Relaxed structures: amorphous SiO2/HfO2 with an oxide layer of 50% Eu and 50% Sr

Each slab has the added oxide between SiO2 below and HfO2 above. Learned potentials melted, quenched and relaxed it. DFT then relaxed only its middle, for up to 12 steps.

A slab (Eu4Hf24O106Si24Sr4), relaxed in r2SCAN:
162
Lattice="10.5 0 0 0 10.5 0 0 0 29" pbc="T T F"
O 8.038 7.598 5.167
O 9.515 9.741 5.19
O 1.297 8.131 5.253
O 1.598 0.231 5.417
O 1.614 5.299 5.37
O 8.597 4.931 5.553
O 6.602 9.758 5.646
O 2.584 2.646 5.667
Si 8.099 9.102 5.797
Si 0.568 9.525 5.75
O 4.185 0.449 6.128
Si 8.619 6.443 6.131
Si 1.216 6.733 6.093
Si 2.69 1.112 6.25
O 0.085 3.268 6.165
Si 1.607 3.85 6.175
O 10.165 6.702 6.533
Si 9.147 3.828 6.628
O 7.977 2.748 6.794
Si 5.559 10.349 6.786
O 2.138 6.81 7.428
O 8.351 9.051 7.409
O 0.426 9.484 7.376
O 6.371 1.012 7.533
O 7.773 6.522 7.504
O 2.039 4.202 7.693
O 2.243 1.185 7.819
O 9.152 0.88 7.994
Si 7.746 1.691 7.99
O 5.19 9.317 8.018
O 9.245 4.48 8.137
Si 9.56 9.828 8.164
Si 2.451 5.575 8.441
Si 8.066 5.465 8.684
O 4.051 5.562 8.687
O 6.657 4.666 8.764
O 4.338 2.928 8.952
Si 3.158 1.721 9.181
Si 5.086 4.415 9.309
O 7.755 2.253 9.484
O 4.064 0.447 9.644
Si 4.986 9.555 9.625
O 9.891 9.577 9.705
Eu 10.134 2.64 9.817
O 1.596 5.54 9.831
O 8.347 6.198 10.075
O 1.934 2.185 10.153
O 4.466 8.251 10.289
O 6.449 9.969 10.389
O 5.254 4.465 10.897
Si 9.994 10.14 11.237
O 9.243 4.014 11.264
Si 1.395 6.166 11.325
O 9.89 1.227 11.372
Eu 6.035 2.186 11.37
Si 8.976 5.596 11.446
O 2.144 7.578 11.374
O 10.339 6.455 11.602
O 8.769 9.349 11.948
Si 7.069 9.518 11.875
O 0.988 9.871 11.862
Sr 4.815 6.748 11.964
O 4.146 1.744 12.108
O 2.045 5.282 12.506
Si 1.863 8.67 12.549
Eu 2.177 1.865 12.628
O 6.636 8.164 12.571
O 6.85 0.383 12.703
O 8.199 5.675 12.856
O 3.373 9.096 12.976
O 6.958 2.823 13.287
O 0.192 3.771 13.509
Hf 8.65 3.763 13.634
O 1.019 8.085 13.775
Si 1.525 4.59 13.965
Sr 8.745 7.849 14.09
O 2.641 3.478 14.202
O 2.554 0.578 14.421
Si 3.609 9.863 14.438
Hf 6.831 0.998 14.67
O 5.13 10.236 14.761
O 8.66 2.078 15.03
O 1.363 5.704 15.151
O 7.901 9.94 15.408
O 8.726 4.532 15.456
O 3.19 8.727 15.554
Hf 1.558 7.627 15.787
O 5.778 1.953 16.075
Sr 3.192 2.267 16.163
O 10.276 8.374 16.159
Si 9.008 3.113 16.268
O 0.072 3.03 16.667
O 5.186 6.401 16.981
Sr 5.461 8.78 16.958
Hf 8.926 9.456 17.124
O 7.681 7.975 17.52
O 8.103 2.9 17.564
O 4.407 3.754 17.647
O 1.917 7.107 17.694
O 2.095 0.668 17.873
O 6.887 0.332 18.01
Hf 6.108 2.303 18.007
Si 5.134 5.21 17.99
O 2.006 3.527 18.083
Eu 0.589 5.232 18.105
O 9.572 0.68 18.155
Hf 0.575 1.99 18.413
O 6.497 4.367 18.369
O 9.146 5.856 18.829
O 4.054 8.975 18.941
O 9.274 9.029 19.197
O 4.397 1.836 19.267
O 4.194 5.589 19.322
O 10.04 3.417 19.353
Hf 3.068 0.154 19.513
Hf 3.278 3.611 19.549
Hf 8.182 4.14 19.544
Hf 2.861 7.406 19.517
Hf 8.036 7.448 19.469
Hf 8.059 0.228 19.615
O 7.219 2.18 19.956
O 1.718 5.66 20.008
O 1.848 2.023 20.093
O 1.812 9.087 20.078
O 6.916 9.125 20.109
O 7.053 5.783 20.185
O 2.967 0.392 21.684
O 8.218 0.391 21.688
O 2.965 3.892 21.686
O 8.217 3.891 21.69
O 2.968 7.392 21.683
O 8.219 7.39 21.689
O 0.439 0.391 21.877
O 5.69 0.392 21.881
O 0.438 3.892 21.881
O 5.688 3.889 21.88
O 0.439 7.392 21.88
O 5.692 7.39 21.88
Hf 1.553 2.143 22.167
Hf 6.805 2.142 22.173
Hf 1.553 5.643 22.167
Hf 6.804 5.64 22.171
Hf 1.555 9.142 22.165
Hf 6.806 9.141 22.17
Hf 4.218 0.39 23.27
Hf 9.47 0.39 23.271
Hf 4.216 3.889 23.271
Hf 9.468 3.891 23.274
Hf 4.218 7.39 23.267
Hf 9.469 7.391 23.273
O 2.922 2.143 23.642
O 8.174 2.143 23.648
O 2.921 5.646 23.641
O 8.172 5.643 23.646
O 2.923 9.145 23.64
O 8.173 9.144 23.645
O 0.116 2.14 23.694
O 5.364 2.14 23.697
O 0.115 5.642 23.695
O 5.362 5.639 23.693
O 0.116 9.142 23.693
O 5.364 9.14 23.693

A slab (Eu4Hf24O106Si24Sr4), relaxed in r2SCAN:
162
Lattice="10.5 0 0 0 10.5 0 0 0 29" pbc="T T F"
O 6.117 7.909 5.148
O 3.55 8.438 5.086
O 8.722 7.001 5.319
O 0.806 8.001 5.281
O 2.307 5.9 5.527
O 5.354 0.035 5.745
Si 2.321 7.546 5.708
O 6.654 5.325 5.789
Si 4.986 8.916 5.773
Si 7.18 6.887 5.878
O 6.625 2.439 6.15
Si 10.06 7.42 6.185
O 7.717 10.283 6.614
Si 6.469 0.862 6.67
O 0.992 3.598 6.721
Si 6.401 3.985 6.731
Si 1.484 5.181 6.776
O 0.138 6.085 6.946
O 9.618 8.591 7.237
O 4.889 4.062 7.301
O 2.421 7.739 7.323
O 7.299 7.582 7.364
O 4.834 8.659 7.379
Si 8.091 9.01 7.601
O 7.447 4.266 7.93
O 2.571 5.163 8.002
Si 1.266 2.675 8.056
O 0.709 1.144 8.169
O 2.889 2.609 8.247
Si 3.432 8.661 8.173
O 2.777 10.134 8.166
O 6.251 1.048 8.295
Si 3.678 4.028 8.367
Si 1.559 0.119 9.115
O 7.67 9.369 9.106
O 0.59 3.518 9.294
Si 6.966 0.308 9.538
Si 7.434 4.85 9.482
O 0.722 9.321 9.533
O 3.849 8.271 9.67
O 8.287 1.21 9.756
O 4.225 4.016 9.88
O 6.085 5.689 9.915
O 8.582 5.939 9.924
O 1.997 0.82 10.497
O 7.731 3.635 10.548
O 0.254 7.085 10.616
O 6.13 10.465 10.824
Si 0.565 3.422 10.905
Si 4.775 5.173 10.87
Si 8.417 2.195 10.99
O 3.497 6.181 11.039
Si 0.614 8.625 11.009
Si 9.669 6.081 11.15
Si 3.533 7.817 11.201
Sr 7.054 8.139 11.241
O 9.993 2.275 11.341
O 1.974 3.146 11.594
O 10.383 4.719 11.563
O 2.13 8.486 11.651
Si 2.387 1.562 11.901
O 9.952 9.244 11.868
O 3.926 1.466 12.214
O 4.744 8.062 12.241
O 5.381 4.931 12.316
O 7.728 1.755 12.365
O 8.845 6.49 12.542
Eu 5.739 0.699 12.967
O 1.459 1.173 13.18
Sr 7.509 4.067 13.273
O 7.286 9.468 13.268
Sr 9.64 0.288 13.564
Eu 4.632 6.459 14.094
Si 9.444 6.604 14.163
O 0.362 7.277 14.299
O 6.058 2.47 14.431
Si 7.26 8.858 14.739
O 9.318 5.117 14.808
O 6.512 5.456 14.81
O 8.298 7.561 14.928
O 3.685 3.878 15.017
Eu 1.845 2.203 15.134
O 5.795 8.297 15.109
O 3.306 7.729 15.33
O 3.897 1.323 15.44
Si 4.793 2.651 15.395
O 10.337 1.536 15.74
O 7.982 9.881 15.767
O 1.32 4.293 16.079
Eu 1.332 7.827 16.285
Hf 6.497 4.949 16.624
O 4.71 6.046 16.568
O 10.23 9.262 16.663
Hf 10.008 4.777 16.82
O 5.202 3.346 16.874
Hf 4.606 8.127 16.924
Hf 3.205 4.587 16.963
Hf 9.398 0.565 17.203
O 8.174 3.99 17.182
O 9.872 6.678 17.17
Hf 8.477 8.193 17.203
O 6.378 8.963 17.576
O 2.993 9.206 17.561
O 7.758 1.555 17.677
O 2.227 6.183 17.725
O 7.143 6.476 17.8
O 2.598 2.918 17.951
O 8.668 9.562 18.575
O 10.204 4.008 18.712
O 10.124 1.57 18.823
O 4.535 5.035 19.017
O 4.557 7.541 19.01
Hf 8.398 2.819 19.071
O 4.892 0.09 19.275
Hf 6.801 9.907 19.329
Hf 1.235 2.795 19.369
Hf 6.19 6.267 19.547
Hf 3.126 9.803 19.476
Sr 4.896 2.586 19.552
Hf 2.954 6.303 19.569
O 7.121 4.411 19.887
O 2.161 1.012 19.961
O 7.255 1.288 20.07
O 2.029 4.534 20.083
O 6.993 8.028 20.091
O 2.152 8.087 20.052
O 3.453 2.804 21.666
O 8.702 2.802 21.664
O 3.454 6.293 21.664
O 8.702 6.298 21.664
O 3.456 9.794 21.66
O 8.708 9.796 21.664
O 0.923 2.797 21.855
O 6.173 2.799 21.858
O 0.924 6.296 21.855
O 6.174 6.296 21.86
O 0.928 9.797 21.862
O 6.179 9.795 21.852
Hf 2.04 1.048 22.145
Hf 7.291 1.048 22.14
Hf 2.043 4.548 22.147
Hf 7.292 4.548 22.146
Hf 2.043 8.046 22.142
Hf 7.295 8.046 22.146
Hf 9.954 2.797 23.249
Hf 9.956 6.296 23.249
Hf 4.708 9.794 23.244
Hf 4.705 2.797 23.251
Hf 4.705 6.295 23.252
Hf 9.955 9.796 23.251
O 3.408 1.049 23.616
O 8.656 1.05 23.617
O 3.409 4.554 23.625
O 8.66 4.554 23.622
O 3.412 8.047 23.614
O 8.662 8.049 23.621
O 0.599 1.048 23.674
O 5.85 1.044 23.665
O 0.603 4.544 23.672
O 5.853 4.543 23.676
O 0.605 8.044 23.672
O 5.855 8.048 23.673

A slab (Eu4Hf24O106Si24Sr4), relaxed in r2SCAN:
162
Lattice="10.5 0 0 0 10.5 0 0 0 29" pbc="T T F"
O 10.174 3.996 5.125
O 0.719 6.55 5.193
O 10.313 9.225 5.286
O 7.575 3.194 5.427
O 9.475 1.37 5.516
O 2.319 4.42 5.504
O 6.128 1.006 5.603
Si 9.132 2.937 5.834
O 4.923 3.544 5.778
Si 0.816 5 5.757
Si 0.765 8.012 5.897
O 4.152 6.164 6.046
O 2.261 8.677 5.957
Si 6.217 2.586 6.104
Si 10.264 0.127 6.17
O 5.412 8.695 6.18
Si 3.755 4.588 6.276
O 3.888 0.28 6.356
O 1.303 0.606 6.386
Si 5.433 10.312 6.497
Si 2.505 10.096 6.759
Si 4.936 7.294 6.922
O 9.269 3.171 7.438
O 0.504 5.069 7.355
O 6.242 6.45 7.369
O 0.287 7.834 7.441
O 9.679 10.195 7.633
O 6.409 2.52 7.729
O 3.454 4.271 7.84
O 8.171 8.088 7.791
O 6.099 10.469 7.98
Si 9.75 4.507 8.223
O 4.032 7.667 8.226
Si 9.619 8.668 8.191
O 8.523 5.543 8.349
Si 7.463 6.754 8.362
O 2.544 9.824 8.351
Si 6.594 1.3 8.791
Si 3.371 8.752 9.295
Si 4.084 4.188 9.369
O 5.733 4.189 9.486
O 7.914 1.421 9.678
O 10.352 4.371 9.677
Sr 1.119 6.354 9.693
O 9.846 8.357 9.749
O 5.326 1.498 9.788
O 6.739 6.727 9.857
O 4.614 9.418 10.122
O 4.073 5.672 10.185
O 3.293 3.142 10.305
Si 5.746 5.55 10.418
O 2.424 8.184 10.432
Si 5.081 0.285 10.808
Si 7.765 1.217 11.299
O 1.375 1.781 11.314
O 6.595 0.006 11.394
O 9.307 0.706 11.622
Si 2.917 2.261 11.636
O 3.834 0.829 11.717
O 6.127 5.182 11.934
Sr 9.236 8.628 12.055
Si 0.149 1.396 12.284
O 7.366 2.256 12.415
Sr 2.725 9.08 12.747
O 8.641 4.886 12.963
O 7.316 7.154 13.022
O 3.104 2.928 13.065
O 0.676 0.142 13.179
O 10.246 2.704 13.191
Si 7.14 5.521 13.156
O 0.6 7.404 13.316
O 4.843 8.296 13.607
O 7.408 9.553 13.762
Si 6.409 8.255 13.92
Si 9.534 3.962 13.954
Eu 7.379 1.358 14.485
O 6.59 5.103 14.596
O 0.158 4.983 14.652
Si 0.45 6.639 14.703
O 2.815 0.304 14.83
O 9.312 0.454 15.16
Hf 0.844 0.556 15.196
Eu 3.532 2.307 15.166
O 8.671 3.342 15.207
O 5.78 2.625 15.489
O 6.597 7.81 15.477
O 9.783 7.274 15.706
O 1.702 6.882 15.788
O 1.278 2.349 15.897
Eu 8.333 9.1 15.936
Sr 4.322 7.419 16.105
O 6.624 0.046 16.278
Hf 6.827 4.127 16.34
O 0.743 9.683 16.652
Eu 10.453 3.68 17.188
O 5.522 5.361 17.183
Hf 0.553 7.535 17.373
O 8.446 4.828 17.474
O 4.023 1.899 17.632
Hf 5.641 0.628 17.802
O 4.415 9.373 17.804
O 9.758 1.662 18.011
O 6.942 2.367 17.969
O 9.301 8.828 18.032
O 3.208 5.974 18.23
O 0.446 5.781 18.354
Hf 0.22 10.436 18.492
O 1.504 8.497 18.841
O 1.625 3.419 18.859
Hf 5.203 5.748 19.09
O 6.862 7.151 19.092
O 7.033 0.048 19.182
O 1.914 0.515 19.238
Hf 8.255 1.941 19.366
Hf 3.135 2.14 19.359
Hf 8.331 5.484 19.387
Hf 3.313 9.201 19.411
Hf 2.084 5.225 19.526
O 6.646 4.537 19.626
Hf 7.959 8.759 19.57
O 9.292 3.722 19.903
O 3.955 4.033 19.932
O 9.402 0.181 20.016
O 4.329 0.456 19.965
O 9.294 7.263 20.049
O 4.243 7.448 20.015
O 2.91 2.1 21.59
O 8.161 2.102 21.595
O 2.902 5.586 21.593
O 8.152 5.586 21.595
O 2.909 9.09 21.592
O 8.161 9.09 21.593
O 0.184 2.092 21.785
O 5.435 2.095 21.787
O 0.178 5.588 21.789
O 5.427 5.594 21.794
O 0.185 9.086 21.781
O 5.431 9.091 21.788
Hf 4.32 0.344 22.076
Hf 9.571 0.339 22.075
Hf 4.314 3.842 22.08
Hf 9.561 3.838 22.08
Hf 4.314 7.341 22.08
Hf 9.566 7.337 22.077
Hf 1.652 2.091 23.172
Hf 6.903 2.094 23.177
Hf 1.647 5.586 23.176
Hf 6.898 5.591 23.18
Hf 1.651 9.087 23.172
Hf 6.901 9.091 23.174
O 2.942 0.343 23.541
O 8.194 0.344 23.541
O 2.939 7.339 23.547
O 8.191 7.339 23.546
O 0.503 0.337 23.6
O 5.754 0.342 23.602
O 0.497 3.838 23.606
O 2.938 3.84 23.55
O 5.747 3.842 23.609
O 8.188 3.842 23.556
O 0.5 7.34 23.605
O 5.75 7.346 23.61

A slab (Eu4Hf24O106Si24Sr4), relaxed in r2SCAN:
162
Lattice="10.5 0 0 0 10.5 0 0 0 29" pbc="T T F"
O 3.506 0.895 5.106
O 6.03 0.002 5.234
O 8.492 1.073 5.334
O 0.724 1.404 5.257
O 3.828 8.836 5.545
Si 4.524 10.298 5.769
Si 2.151 1.126 5.989
Si 9.848 1.529 6.114
O 1.508 7.546 6.107
Si 7.138 0.727 6.179
O 4.62 3.964 6.219
O 7.426 4.479 6.163
O 1.972 4.996 6.315
O 9.909 5.659 6.397
O 9.697 3.078 6.52
Si 2.565 8.672 6.59
O 6.497 2.115 6.75
O 1.912 10.171 6.711
Si 6.124 3.7 6.821
Si 0.924 6.165 6.781
O 2.488 2.455 6.885
Si 3.104 3.962 6.886
Si 8.919 4.444 6.868
O 4.598 0.019 7.407
O 9.974 0.565 7.427
O 7.571 10.186 7.363
O 3.237 8.404 8.064
Si 8.942 10.105 8.245
O 0.801 6.593 8.35
O 6.092 4.233 8.365
O 3.309 4.565 8.351
O 8.658 4.427 8.487
O 9.435 8.549 8.479
Si 4.135 9.627 8.692
Si 7.295 4.825 9.255
Si 10.419 7.541 9.322
O 5.534 8.908 9.252
O 7.037 6.441 9.368
O 4.447 6.674 9.485
O 8.773 0.257 9.739
Si 3.657 5.308 9.736
Si 5.813 7.416 9.858
O 3.449 10.405 9.931
O 0.911 8.526 10.13
O 9.697 6.614 10.463
O 7.209 3.92 10.585
O 4.655 4.445 10.64
O 2.4 5.639 10.698
Si 8.802 0.291 11.392
Si 5.845 3.763 11.462
O 6.088 7.603 11.464
Si 3.455 10.222 11.548
Si 0.799 8.924 11.694
O 5.092 2.327 11.841
O 7.581 9.782 11.816
O 10.297 10.185 11.84
O 2.459 3.437 12.116
Si 9.964 6.348 12.07
O 2.346 9.183 12.119
O 4.912 9.866 12.101
O 8.668 1.661 12.193
Si 2.188 5.074 12.224
O 2.944 1.029 12.348
Si 6.277 9.006 12.338
O 0.53 5.111 12.352
O 0.277 7.688 12.598
Si 3.657 2.463 12.679
O 6.202 4.324 12.882
O 8.701 6.106 12.97
Sr 0.181 2.609 13.361
O 3.019 5.652 13.439
Eu 6.646 6.257 13.836
O 6.359 8.519 13.844
Sr 6.934 2.218 14.049
O 3.838 2.63 14.243
Sr 3.201 10.44 14.923
O 0.721 1.01 15.226
O 5.516 0.668 15.308
O 8.616 3.483 15.345
O 1.164 4.125 15.381
O 5.776 4.817 15.447
O 8.774 9.649 15.36
Eu 3.391 4.553 15.493
Sr 10.303 6.454 15.576
O 7.755 6.613 15.749
O 1.732 8.595 15.901
O 4.364 8.301 16.048
Eu 6.743 8.964 16.145
Hf 10.441 9.911 16.208
Hf 7.44 4.757 16.528
Eu 10.386 2.869 16.634
Si 2.988 7.925 16.78
Hf 5.191 1.512 17.053
O 2.84 6.28 17.125
O 3.737 3.133 17.349
O 6.712 2.923 17.361
O 9.527 5.036 17.431
O 10.095 8.281 17.432
O 6.67 0.235 17.539
O 3.57 0.327 17.468
O 10.143 0.607 17.781
O 6.718 5.23 18.38
O 2.853 8.361 18.378
O 6.79 8.4 18.547
O 10.362 3.054 18.937
O 5.204 1.682 19.232
Hf 3.345 2.959 19.271
Hf 6.711 3.238 19.335
Hf 10.054 5.082 19.327
Hf 2.888 6.367 19.3
Hf 10.085 8.286 19.338
Hf 3.063 10.217 19.29
Hf 6.734 10.324 19.421
O 2.02 1.503 19.474
O 0.898 6.75 19.512
Hf 10.045 1.25 19.616
O 8.024 1.61 19.599
O 1.998 4.464 19.609
Hf 6.662 6.75 19.605
O 8.784 6.785 19.646
O 4.701 6.835 19.766
O 4.913 4.064 20.038
O 1.164 9.57 19.982
O 8.642 9.645 20.016
O 4.875 9.681 20.041
O 8.36 4.225 20.086
O 3.166 0.377 21.617
O 6.67 0.378 21.619
O 10.171 0.38 21.613
O 3.157 5.629 21.61
O 6.662 5.628 21.605
O 10.172 5.628 21.61
O 3.169 3.101 21.81
O 6.673 3.103 21.807
O 10.171 3.102 21.812
O 3.165 8.353 21.811
O 6.666 8.352 21.802
O 10.165 8.354 21.805
Hf 1.419 4.219 22.098
Hf 4.919 4.218 22.091
Hf 8.422 4.217 22.094
Hf 1.415 9.47 22.098
Hf 4.917 9.47 22.101
Hf 8.417 9.47 22.097
Hf 3.17 1.632 23.201
Hf 6.672 1.635 23.201
Hf 10.171 1.631 23.201
Hf 3.162 6.88 23.195
Hf 6.664 6.882 23.19
Hf 10.165 6.884 23.195
O 1.418 0.339 23.573
O 4.919 0.34 23.574
O 8.424 0.339 23.571
O 1.422 2.782 23.628
O 4.923 2.782 23.621
O 8.42 2.783 23.628
O 1.416 5.59 23.572
O 4.912 5.589 23.56
O 8.416 5.592 23.561
O 1.411 8.032 23.625
O 4.917 8.029 23.623
O 8.412 8.032 23.622

A slab (Eu4Hf24O106Si24Sr4), relaxed in r2SCAN:
162
Lattice="10.5 0 0 0 10.5 0 0 0 29" pbc="T T F"
O 4.682 3.587 5.139
O 3.889 1.062 5.223
O 5.248 6.187 5.217
O 7.399 4.626 5.251
O 4.439 8.883 5.313
O 2.062 2.992 5.576
Si 5.783 4.693 5.634
O 0.279 1.008 5.656
O 9.86 3.636 5.827
Si 3.622 2.554 5.862
O 8.658 9.953 5.912
O 9.553 6.292 5.985
Si 5.192 7.603 6.011
Si 4.602 10.347 6.021
Si 0.587 2.57 6.148
O 6.201 0.14 6.188
Si 8.778 4.847 6.152
O 6.732 8.081 6.288
O 0.325 8.695 6.423
Si 10.162 10.208 6.453
Si 7.301 9.563 6.691
Si 10.303 7.266 7.077
O 5.727 4.439 7.227
O 4.367 7.405 7.382
O 3.867 2.398 7.482
O 4.069 10.345 7.566
O 8.222 4.952 7.698
O 1.017 6.368 7.693
O 0.714 2.523 7.763
O 10.142 0.188 8.007
O 9.318 7.638 8.321
O 7.586 9.566 8.293
Si 6.739 4.906 8.385
Si 4.22 1.172 8.508
Si 10.347 1.604 8.775
Si 4.479 6.776 8.855
O 8.835 2.211 8.951
O 3.21 5.803 9.116
O 5.902 6.072 9.066
O 5.649 1.362 9.22
Si 1.618 6.223 9.208
Si 8.455 8.58 9.292
O 6.943 3.914 9.644
O 3.121 1.024 9.683
O 4.653 8.072 9.848
O 0.638 5.159 9.905
O 1.731 7.618 10.055
O 7.326 7.777 10.133
Si 8.138 2.976 10.197
O 0.414 1.59 10.295
O 9.444 9.21 10.396
Si 6.037 1.026 10.756
Si 5.957 8.393 10.763
O 6.361 9.97 10.937
O 9.21 3.781 11.06
O 7.32 1.908 11.168
Si 3.213 0.635 11.251
Si 10.247 5.065 11.301
Si 2.163 8.122 11.543
O 2.911 9.576 11.473
O 9.263 6.298 11.64
O 4.705 1.179 11.726
Si 0.491 1.478 11.946
Si 9.817 9.093 11.988
O 2.167 1.482 12.141
O 5.767 7.863 12.238
O 10.311 0.089 12.32
O 3.112 7.1 12.34
O 0.727 8.261 12.33
O 0.838 5.006 12.462
Eu 7.378 6.395 12.822
O 8.651 8.581 12.95
O 0.097 2.563 13.026
Sr 2.418 3.674 13.449
O 5.029 5.677 13.752
Si 3.868 6.843 13.805
Sr 6.523 9.531 13.865
Sr 10.487 6.527 14.167
O 8.131 4.852 14.268
O 2.645 6.084 14.644
O 4.157 8.255 14.565
O 6.927 7.327 14.845
O 9.501 0.823 14.89
Eu 9.329 3.008 14.871
O 6.858 2.551 15.232
O 0.664 4.371 15.59
Eu 6.258 4.796 15.617
O 3.774 3.646 15.919
O 9.525 8.036 15.975
Hf 9.883 9.97 16.142
O 7.51 9.905 16.273
Hf 2.326 5.048 16.382
O 4.642 0.689 16.615
Hf 7.589 7.766 16.611
Eu 3.743 9.058 16.635
Hf 6.821 1.302 16.687
O 1.386 9.919 16.658
O 7.611 5.851 17.141
O 8.582 2.072 17.333
O 5.536 7.882 17.365
O 2.331 6.754 17.459
Hf 3.893 2.403 17.62
O 5.848 2.399 18.066
O 2.428 3.998 18.055
O 5.372 4.972 18.135
O 9.698 10.303 18.112
O 2.372 1.445 18.597
Hf 1.398 10.186 18.676
O 2.984 8.998 18.831
O 7.787 7.939 18.876
Sr 9.213 5.108 18.993
Hf 5.825 6.713 18.962
Hf 9.115 1.724 19.252
O 0.088 3.052 19.395
Hf 2.184 7.141 19.386
O 0.47 8.34 19.457
Hf 5.961 3.741 19.658
Hf 9.079 9.152 19.692
O 4.037 3.002 19.773
O 7.785 3.065 19.777
Hf 1.956 3.408 19.822
O 7.85 0.278 20.004
O 0.972 5.582 19.975
O 4.036 6.433 19.998
O 0.233 0.498 20.141
O 7.097 5.602 20.064
O 2.238 4.377 21.684
O 5.737 4.376 21.683
O 9.232 4.378 21.686
O 2.248 9.627 21.68
O 5.749 9.626 21.685
O 9.243 9.629 21.681
O 2.24 1.656 21.874
O 5.742 1.655 21.881
O 9.24 1.659 21.877
O 2.241 6.905 21.878
O 5.744 6.906 21.88
O 9.242 6.906 21.879
Hf 0.49 0.543 22.16
Hf 3.991 0.542 22.164
Hf 7.492 0.542 22.167
Hf 0.49 5.792 22.166
Hf 3.991 5.792 22.165
Hf 7.491 5.791 22.168
Hf 2.238 3.128 23.267
Hf 5.738 3.13 23.269
Hf 9.238 3.128 23.271
Hf 2.244 8.38 23.266
Hf 5.746 8.379 23.27
Hf 9.245 8.379 23.267
O 0.483 4.424 23.64
O 3.986 4.427 23.641
O 7.481 4.424 23.644
O 0.494 9.675 23.633
O 3.996 9.678 23.641
O 7.497 9.675 23.643
O 0.49 1.981 23.691
O 3.986 1.984 23.689
O 7.489 1.981 23.695
O 0.495 7.233 23.694
O 3.993 7.236 23.689
O 7.495 7.232 23.695

A slab (Eu4Hf24O106Si24Sr4), relaxed in r2SCAN:
162
Lattice="10.5 0 0 0 10.5 0 0 0 29" pbc="T T F"
O 6.337 0.711 5.231
O 6.951 3.549 5.161
O 4.456 2.57 5.532
O 8.089 6.135 5.487
O 9.718 8.455 5.544
Si 6.037 2.273 5.673
O 7.079 8.586 5.713
O 1.895 8.942 5.695
O 0.237 0.528 5.838
Si 7.242 4.876 6.133
Si 8.378 7.651 6.079
Si 0.393 9.435 6.137
O 2.039 2.406 6.168
O 3.613 6.975 6.223
O 4.548 9.423 6.203
Si 6.135 9.835 6.152
O 5.799 5.492 6.527
Si 3.227 8.515 6.55
Si 0.662 1.818 6.744
O 9.952 2.892 6.659
Si 3.451 2.865 6.787
O 3.433 4.455 7.07
Si 4.321 5.8 7.093
O 6.229 2.314 7.27
O 8.01 4.345 7.478
O 6.647 10.227 7.65
O 8.595 7.397 7.666
O 0.296 9.447 7.75
Si 8.977 3.139 7.942
O 2.76 8.645 8.124
O 3.767 2.085 8.205
Si 6.831 1.205 8.271
O 0.946 1.65 8.355
O 8.358 1.677 8.373
O 4.397 6.359 8.59
Si 1.286 8.733 8.812
O 0.512 7.299 8.988
Si 9.361 7.691 9.052
O 9.834 3.414 9.315
O 9.04 9.264 9.396
Si 4.325 1.489 9.599
O 5.952 1.489 9.597
Si 0.332 2.186 9.768
O 3.875 10.483 9.883
Si 4.131 6.376 10.224
O 1.532 9.441 10.221
O 8.758 6.893 10.308
O 10.155 0.936 10.59
O 3.112 5.097 10.598
O 3.519 7.823 10.668
Si 9.001 10.166 10.742
O 4.025 2.554 10.802
O 1.45 2.867 10.774
Si 3.068 9.424 10.872
O 5.465 6.152 11.123
O 7.653 0.297 11.173
Si 2.862 3.615 11.247
Si 8.987 7.422 11.853
O 9.504 9.017 11.874
O 3 9.968 12.326
Sr 6.604 2.008 12.365
Si 6.306 6.109 12.543
O 7.476 7.317 12.514
O 10.027 6.454 12.568
O 7.01 4.643 12.718
Sr 0.628 0.794 12.919
O 2.906 3.705 12.863
O 9.041 2.255 13.318
Eu 9.149 4.581 13.706
Sr 1.618 7.123 13.823
O 5.473 6.393 13.901
O 2.664 1.531 14.259
O 5.064 2.698 14.299
Si 3.445 3 14.3
O 1.485 9.565 14.309
O 7.308 0.635 14.728
Si 8.592 1.662 14.814
Si 2.804 10.424 14.823
O 0.338 5.24 14.926
O 4.337 9.981 14.896
Sr 7.188 8.393 15.027
O 8.125 5.881 15.202
O 9.889 0.777 15.284
Eu 6.167 4.697 15.323
O 9.578 8.145 15.329
O 8.009 3.079 15.497
O 3.22 3.977 15.54
Eu 5.462 0.988 16.095
O 1.346 7.615 16.219
Hf 0.26 9.554 16.17
O 2.227 0.053 16.345
Hf 10.002 6.332 16.259
O 6.234 4.924 17.537
O 6.301 9.813 17.548
O 9.199 9.589 17.574
O 3.987 1.794 17.654
O 9.013 5.331 17.721
Eu 2.568 3.886 17.82
O 0.985 5.703 17.798
O 6.585 2.056 17.874
O 9.095 2.084 17.947
O 1.349 2.001 18.018
Hf 2.26 7.415 18.058
O 1.11 9.26 18.07
Hf 7.904 3.739 18.214
O 3.722 6.064 18.187
Hf 7.954 0.452 18.335
O 3.662 8.896 18.292
Hf 2.568 0.36 18.373
Hf 5.3 5.478 19.29
Hf 5.327 9.247 19.337
Hf 5.163 2.114 19.416
Hf 0.005 2.159 19.486
O 4.101 3.797 19.452
Hf 10.292 5.579 19.473
O 9.335 7.368 19.483
Hf 10.242 9.094 19.533
O 6.017 7.371 19.719
O 4.079 0.416 19.758
O 9.217 3.849 19.751
O 6.606 0.35 19.907
O 9.24 0.353 19.855
O 1.232 3.907 19.869
O 6.609 3.85 19.859
O 1.388 7.361 19.875
O 1.29 0.394 19.972
O 0.13 2.121 21.545
O 0.13 5.622 21.546
O 0.13 9.121 21.547
O 5.378 2.122 21.551
O 5.379 5.621 21.552
O 5.38 9.12 21.551
O 2.657 2.116 21.747
O 7.905 2.117 21.747
O 2.657 5.617 21.745
O 7.906 5.617 21.746
O 2.658 9.117 21.743
O 7.908 9.116 21.747
Hf 1.545 0.366 22.03
Hf 6.794 0.365 22.036
Hf 1.545 3.866 22.03
Hf 6.793 3.867 22.035
Hf 1.544 7.366 22.029
Hf 6.794 7.366 22.035
Hf 4.13 2.115 23.136
Hf 9.382 2.116 23.131
Hf 4.129 5.616 23.135
Hf 9.381 5.616 23.132
Hf 4.129 9.115 23.134
Hf 9.382 9.115 23.133
O 0.177 0.37 23.503
O 5.425 0.368 23.508
O 0.177 3.868 23.502
O 5.426 3.868 23.509
O 0.178 7.369 23.504
O 5.425 7.369 23.509
O 2.985 0.366 23.558
O 8.237 0.366 23.559
O 2.984 3.867 23.557
O 8.237 3.867 23.557
O 2.984 7.366 23.557
O 8.236 7.365 23.56
